Relaxed structures from a DFT study of these cases:
- an O vacancy with added H near the interface of amorphous HfO2 on amorphous InGaZnO4
- an O vacancy near the interface of amorphous HfO2 on amorphous InGaZnO4

They can include metastable forms and reference structures, such as a clean host or a free molecule. Learned potentials proposed many of the starting structures, and made any amorphous part.

A periodic cell (Ga20HHf40In20O159Zn20, net moment 1 μB), relaxed in HSE06:
260
Lattice="11 0 0 0 11 0 0 0 26.3517" pbc="T T T"
O 7.904 1.094 0.038
O 6.045 8.423 0.097
In 1.703 9.325 0.243
O 4.325 5.732 0.407
O 5.183 0.092 0.471
Ga 0.81 4.315 0.717
O 3.422 8.29 0.653
O 10.35 5.588 0.844
In 9.603 2.076 0.944
Zn 5.224 2.03 1.018
O 0.191 7.956 1.124
O 7.667 9.8 1.492
Zn 6.957 7.468 1.569
O 7.176 5.409 1.651
In 4.85 9.564 1.812
In 1.892 1.025 1.935
In 9.697 9.519 1.892
O 0.746 10.278 1.865
O 0.706 2.793 1.958
O 1.812 5.343 1.976
Zn 7.274 0.597 2.077
O 3.638 2.154 2.218
Ga 8.986 5.495 2.208
In 3.619 6.6 2.178
O 8.762 7.44 2.291
O 6.598 2.405 2.395
Ga 0.652 6.765 2.475
O 9.228 3.654 2.63
O 9.261 0.837 2.672
O 5.337 7.738 2.76
O 3.226 10.436 2.825
Zn 2.983 3.795 2.921
Zn 6.208 4.212 2.912
O 2.001 7.809 3.119
O 5.871 10.821 3.406
O 4.525 4.934 3.452
O 10.45 5.92 3.614
Ga 1.674 9.601 3.586
Zn 4.268 0.933 3.718
In 0.107 3.84 3.783
Zn 8.175 2.437 3.868
O 10.289 9.257 3.941
O 1.244 0.561 4.102
O 7.647 5.935 4.489
In 9.09 7.566 4.518
In 10.214 0.337 4.606
O 1.999 3.991 4.585
In 5.766 7.111 4.71
Ga 6.848 10.335 4.86
O 3.67 6.797 5.036
O 7.253 8.59 4.988
O 6.811 3.217 5.081
O 8.2 0.613 5.24
O 10.217 2.597 5.166
O 3.769 1.677 5.418
O 2.09 9.399 5.457
In 3.645 4.777 5.597
Ga 7.281 4.787 5.885
In 2.055 0.587 6.095
Zn 5.46 2.131 6.112
Ga 3.027 8.002 6.21
O 5.663 5.582 6.331
O 6.029 0.056 6.364
O 9.937 7.476 6.454
O 10.996 10.737 6.508
Zn 0.39 8.791 6.71
O 4.76 8.469 6.8
Ga 10.659 3.017 6.908
Ga 7.801 0.933 7.089
O 0.133 4.731 7.332
O 8.368 4.857 7.371
Ga 9.81 6.032 7.544
O 1.82 7.45 7.47
Ga 4.944 10.136 7.527
O 1.027 1.901 7.611
O 3.286 4.486 7.654
Zn 5.641 6.963 7.716
O 3.226 10.778 7.745
O 9.237 2.138 7.766
O 6.514 2.167 7.778
Zn 1.745 5.611 8.11
O 8.539 10.574 8.087
In 10.447 0.399 8.47
O 7.288 7.243 8.687
O 0.698 9.594 8.847
In 7.802 3.442 8.925
Zn 2.176 2.369 9.032
O 5.85 10.355 9.099
Ga 4.273 4.545 9.296
O 4.62 6.464 9.297
O 10.446 6.545 9.274
In 7.669 9.154 9.259
Ga 2.462 10.051 9.266
Zn 5.659 1.389 9.497
O 4.011 2.673 9.578
Ga 0.088 8.21 9.905
O 6.143 4.444 10.028
O 3.707 8.943 10.031
O 2.542 5.453 10.182
O 2.152 0.497 10.326
O 9.196 4.038 10.338
O 7.38 1.937 10.419
O 9.442 8.806 10.413
O 10.143 0.979 10.486
In 6.437 6.542 10.518
Ga 3.285 7.176 10.556
O 1.424 2.933 10.819
Ga 9.719 5.728 10.79
O 1.498 7.904 11.067
O 6.58 8.7 11.133
Ga 5.044 9.847 11.068
O 5.08 0.68 11.267
In 3.4 1.809 11.547
In 10.439 2.891 11.51
Zn 0.69 0.273 11.56
In 8.263 0.384 11.585
Ga 1.879 4.522 11.703
O 8.253 6.426 11.664
Zn 6.72 3.081 11.848
O 0.069 5.122 11.873
O 4.698 6.735 11.964
O 3.622 3.864 12.137
In 8.793 8.542 12.402
O 0.173 9.79 12.61
O 4.366 9.474 12.772
Ga 4.591 5.157 12.885
Ga 1.067 8.197 12.941
O 7.385 1.632 13.076
O 10.769 1.564 13.071
O 6.289 4.436 13.181
O 2.586 0.984 13.276
O 10.407 7.349 13.285
O 2.049 6.585 13.395
Zn 5.512 8.134 13.414
O 1.333 3.886 13.561
Zn 7.918 5.641 13.567
O 7.391 7.675 13.876
Zn 10.255 10.776 13.938
O 9.448 4.516 14.018
Hf 0.199 5.586 14.082
Zn 3.292 10.297 14.095
Hf 1.353 2.099 14.412
O 4.29 5.485 14.698
O 1.863 8.784 14.661
H 7.573 7.843 14.828
Hf 7.16 1.145 14.932
Hf 2.973 7.086 15.23
O 8.815 10.985 15.219
O 5.451 2.341 15.272
O 4.755 8.124 15.266
O 0.548 0.274 15.448
Hf 5.691 4.31 15.49
O 7.358 5.303 15.619
O 1.662 5.622 15.829
O 5.864 10.836 15.786
O 2.733 2.507 15.89
O 8.291 2.461 15.873
O 0.013 2.77 15.893
O 10.232 6.058 15.887
O 3.206 10.68 16.008
Hf 9.178 4.34 16.153
Hf 9.904 1.168 16.527
Hf 4.329 1.226 16.622
O 7.569 8.278 16.672
Hf 1.31 9.744 16.668
Hf 5.772 9.022 16.777
O 2.414 7.869 17.099
O 10.807 8.282 17.11
O 5.394 4.375 17.415
Hf 0.591 6.428 17.421
Hf 1.683 3.35 17.479
O 10.836 4.348 17.622
O 10.398 10.622 17.749
O 8.268 4.641 17.937
O 5.147 7.409 17.927
O 5.771 1.489 18.049
Hf 9.021 8.807 18.065
O 9.3 1.973 18.279
O 3.402 2.304 18.29
Hf 6.685 6.037 18.266
O 2.191 10.31 18.33
O 2.059 5.148 18.549
O 5.02 9.944 18.503
O 7.902 10.433 18.537
O 0.966 2.003 18.681
Hf 3.492 8.523 19.037
O 8.088 7.253 19.105
Hf 5.156 3.199 19.198
Hf 9.771 3.776 19.272
O 10.55 6.156 19.281
Hf 9.633 0.42 19.625
Hf 6.27 0.26 19.746
Hf 2.481 0.854 19.72
O 1.619 7.787 19.663
O 5.802 5.272 19.793
O 9.946 9.02 19.919
O 6.79 2.514 20.183
O 4.503 1.288 20.377
Hf 1.328 5.779 20.36
O 8.557 4.803 20.475
O 0.485 0.181 20.6
O 4.21 7.593 20.648
O 2.955 9.932 20.596
O 9.659 2.208 20.719
O 0.344 4.066 20.716
O 4.105 3.83 20.815
O 8.07 0.174 20.904
Hf 9.218 6.693 20.862
Hf 0.732 9.132 21.029
O 2.213 2.016 21.409
O 5.949 9.925 21.419
Hf 4.611 5.723 21.645
Hf 7.505 3.578 21.748
O 0.105 7.047 21.713
O 7.885 7.825 21.829
Hf 0.315 2.267 21.88
O 2.487 5.935 21.976
Hf 4.086 2.338 22.338
O 6.462 5.213 22.313
Hf 4.145 9.235 22.258
Hf 7.871 9.773 22.37
O 10.049 9.55 22.544
O 2.041 8.698 22.578
O 4.01 0.234 22.842
O 8.909 5.602 22.802
O 6.14 2.451 22.883
O 5.041 7.399 23.072
O 8.738 2.862 23.189
O 4.101 4.295 23.226
O 0.552 0.83 23.437
Hf 1.496 6.978 23.445
O 0.392 3.41 23.523
Hf 7.228 6.73 23.553
O 8.494 0.111 23.99
O 7.216 8.779 24.082
O 3.223 2.111 24.3
Hf 9.656 4.432 24.316
Hf 10.377 10.402 24.361
Hf 7.338 1.981 24.538
O 3.947 9.282 24.485
O 6.105 0.331 24.576
O 0.062 6.029 24.564
O 2.919 6.37 24.681
Hf 4.11 0.248 24.88
O 5.871 5.892 24.887
O 0.605 8.629 24.884
Hf 1.164 2.052 24.994
Hf 3.932 4.364 25.192
O 8.49 6.386 25.197
Hf 4.555 7.44 25.311
O 8.13 3.672 25.453
O 5.482 3.11 25.774
Hf 7.269 10.035 25.777
O 10.798 0.757 25.908
O 10.66 3.303 25.915
Hf 10.141 7.276 25.854
O 9.284 9.236 25.856
O 2.185 3.698 25.985
O 2.372 0.378 26.12
Zn 6.757 4.788 26.232

A periodic cell (Ga20Hf40In20O160Zn20), relaxed in r2SCAN:
260
Lattice="11 0 0 0 11 0 0 0 26.3517" pbc="T T T"
O 7.901 1.059 0.021
O 6.091 8.377 0.063
In 1.762 9.314 0.22
O 5.212 0.06 0.427
O 4.405 5.683 0.427
Ga 0.851 4.346 0.705
O 3.483 8.267 0.659
O 10.314 5.54 0.758
In 9.536 2.163 0.931
Zn 5.29 1.997 1.013
O 0.29 7.916 1.101
O 7.615 9.805 1.512
Zn 7.031 7.527 1.576
O 7.197 5.444 1.733
In 4.919 9.586 1.844
O 0.81 10.275 1.836
In 1.906 1.063 1.918
O 1.86 5.399 1.935
In 9.725 9.606 1.861
O 0.755 2.857 1.962
Zn 7.332 0.599 2.163
O 3.69 2.184 2.163
Ga 9.033 5.512 2.193
In 3.704 6.609 2.206
O 8.854 7.484 2.215
O 6.663 2.41 2.378
Ga 0.744 6.815 2.513
O 9.341 0.777 2.599
O 9.246 3.656 2.646
O 5.426 7.762 2.759
O 3.277 10.501 2.781
Zn 3.008 3.807 2.874
Zn 6.272 4.197 3.004
O 2.083 7.848 3.166
O 4.557 4.928 3.458
O 5.892 10.865 3.461
O 10.494 5.945 3.574
Ga 1.74 9.658 3.574
Zn 4.305 1 3.706
In 0.145 3.863 3.798
O 10.408 9.287 3.912
Zn 8.233 2.5 3.971
O 1.29 0.649 4.064
O 2.047 4.064 4.538
O 7.744 6.001 4.533
In 9.189 7.623 4.495
In 10.263 0.358 4.6
In 5.909 7.2 4.731
Ga 6.881 10.419 4.93
O 3.832 6.915 4.991
O 7.372 8.691 4.969
O 10.162 2.621 5.143
O 6.8 3.36 5.056
O 8.227 0.743 5.213
O 3.842 1.815 5.385
O 2.323 9.558 5.4
In 3.699 4.884 5.531
Ga 7.336 4.876 5.958
In 2.171 0.651 6.073
Zn 5.519 2.215 6.139
Ga 3.219 8.149 6.166
O 6.086 0.166 6.437
O 5.763 5.736 6.442
O 10.018 7.534 6.424
O 0.131 10.739 6.463
Zn 0.501 8.811 6.698
Ga 10.646 3.035 6.883
O 4.913 8.625 6.855
Ga 7.856 0.998 7.13
O 0.229 4.748 7.107
O 1.927 7.513 7.27
O 8.458 4.931 7.42
O 1.072 1.961 7.5
Ga 9.947 6.053 7.461
O 3.239 4.556 7.567
Ga 5.062 10.256 7.693
O 6.608 2.3 7.79
Zn 5.931 7.206 7.76
O 8.645 10.498 7.82
O 3.339 10.93 7.821
O 9.322 2.155 7.891
Zn 1.714 5.78 8.039
In 10.583 0.362 8.427
Zn 2.194 2.923 8.657
O 0.855 9.496 8.773
O 7.397 7.561 8.981
In 7.913 3.53 9.055
Ga 4.353 4.771 9.105
O 10.795 6.486 9.12
O 4.732 6.706 9.235
Ga 2.528 10.217 9.331
O 5.986 10.623 9.26
Zn 5.577 1.699 9.455
O 3.928 2.909 9.501
In 8.073 9.455 9.486
O 6.143 4.569 9.717
O 2.611 5.778 9.948
Ga 0.371 8.131 9.873
O 1.768 0.585 10.248
O 3.882 9.232 10.156
O 9.787 10.864 10.323
O 9.253 4.325 10.425
O 1.212 3.241 10.545
In 6.474 6.471 10.543
O 7.331 2.1 10.562
Ga 3.508 7.412 10.571
O 9.725 8.102 10.72
Ga 9.707 6.096 10.753
Ga 5.318 10.262 11.121
O 1.701 8.08 11.184
O 4.818 1.102 11.309
Ga 1.82 4.841 11.3
In 2.917 2.051 11.357
O 7.294 9.775 11.457
Zn 0.43 0.251 11.615
In 8.401 0.696 11.712
O 0.171 5.498 11.86
O 8.109 6.43 11.859
In 10.387 3.397 11.962
O 4.781 6.764 11.958
Zn 6.082 2.495 12.07
O 3.304 4.056 12.094
O 10.183 1.47 12.58
In 8.969 8.494 12.641
O 4.7 9.71 12.798
Ga 4.419 5.191 12.932
O 2.101 1.011 13.005
Ga 1.18 8.114 13.008
O 0.114 9.817 12.962
O 5.991 4.109 13.122
O 6.988 1.142 13.204
Zn 7.679 5.145 13.261
O 2.172 6.432 13.402
O 0.86 3.562 13.605
O 10.553 7.357 13.562
Zn 3.288 10.575 13.677
O 9.42 4.49 13.784
Zn 5.752 8.493 13.758
Hf 0.317 5.495 14.104
O 7.594 8.236 14.098
O 0.156 10.459 14.325
O 2.135 8.693 14.539
Hf 0.897 1.698 14.578
O 4.286 5.321 14.784
Hf 6.632 1.003 15.097
O 7.305 5.316 15.282
Hf 3.121 7.002 15.261
Zn 8.421 7.056 15.345
O 10.072 2.437 15.43
O 4.896 7.971 15.415
O 2.789 0.013 15.472
O 4.883 2.124 15.502
Hf 5.688 4 15.532
O 7.439 2.753 15.721
O 1.556 5.712 15.79
O 10.03 6.008 15.825
O 8.108 10.887 15.764
Hf 9.02 4.127 15.937
O 5.404 10.577 15.87
O 2.013 2.607 15.956
O 0.337 0.46 16.292
Hf 1.356 9.74 16.255
Hf 9.466 0.938 16.655
Hf 4.023 0.719 16.96
O 7.607 7.719 16.958
Hf 5.953 8.963 17.008
O 2.388 7.886 17.06
O 10.707 8.339 17.087
O 10.804 4.169 17.369
O 5.445 4.354 17.436
Hf 0.51 6.478 17.364
Hf 1.639 3.319 17.709
O 8.26 4.707 17.775
O 2.299 10.602 17.97
O 5.757 1.399 18.05
O 5.107 7.452 18.064
O 9.761 10.569 18.165
O 9.118 2.091 18.293
Hf 6.696 6.022 18.306
Hf 8.952 8.687 18.315
O 3.319 2.235 18.353
O 7.229 9.837 18.443
O 4.696 10.044 18.35
O 2.026 5.216 18.497
O 0.745 2.021 18.977
Hf 3.42 8.473 18.983
Hf 5.163 3.145 19.184
Hf 9.73 3.912 19.158
O 10.486 6.046 19.16
O 7.947 7.165 19.363
O 1.528 7.793 19.586
Hf 6.239 0.219 19.727
Hf 9.787 0.739 19.759
Hf 2.402 0.797 19.797
O 5.715 5.234 19.803
O 9.927 8.598 20.075
O 6.767 2.455 20.209
Hf 1.357 5.834 20.342
O 4.459 1.202 20.384
O 8.456 4.809 20.377
O 2.859 9.882 20.505
O 0.49 0.07 20.622
O 4.143 7.58 20.636
O 8.154 0.047 20.685
O 0.338 4.16 20.663
O 4.076 3.758 20.792
O 9.547 2.442 20.885
Hf 9.218 6.649 20.923
Hf 0.676 9.054 21.099
O 5.962 9.91 21.419
O 2.188 2.019 21.456
Hf 4.641 5.662 21.611
O 0.154 6.956 21.744
Hf 7.61 3.533 21.766
O 7.935 7.807 21.915
Hf 0.342 2.503 21.952
O 2.511 5.875 21.961
Hf 4.14 9.166 22.239
Hf 4.12 2.3 22.321
O 6.496 5.176 22.295
Hf 7.884 9.765 22.371
O 10.085 9.544 22.543
O 2.066 8.633 22.572
O 3.969 0.171 22.808
O 8.924 5.505 22.788
O 6.172 2.43 22.854
O 5.067 7.369 23.045
O 4.14 4.265 23.204
O 0.486 0.937 23.423
O 8.718 2.904 23.374
Hf 7.227 6.698 23.549
Hf 1.528 6.906 23.459
O 0.463 3.569 23.558
O 8.496 0.089 23.949
O 7.209 8.782 24.073
O 3.265 2.098 24.281
Hf 10.371 10.447 24.373
O 6.104 0.34 24.535
Hf 9.63 4.489 24.468
O 3.955 9.233 24.474
Hf 7.265 2.055 24.631
O 0.069 6.068 24.595
O 2.959 6.308 24.692
Hf 4.118 0.217 24.848
O 5.883 5.834 24.876
O 0.608 8.655 24.873
Hf 1.199 2.033 25.016
Hf 3.973 4.335 25.173
O 8.51 6.365 25.172
Hf 4.59 7.414 25.328
O 5.548 3.055 25.726
O 8.171 3.668 25.694
Hf 7.245 10.047 25.771
O 10.821 0.75 25.926
O 10.717 3.277 25.902
Hf 10.153 7.322 25.884
O 9.284 9.269 25.889
O 2.231 3.689 25.985
O 2.392 0.396 26.078
Zn 6.731 4.836 26.329
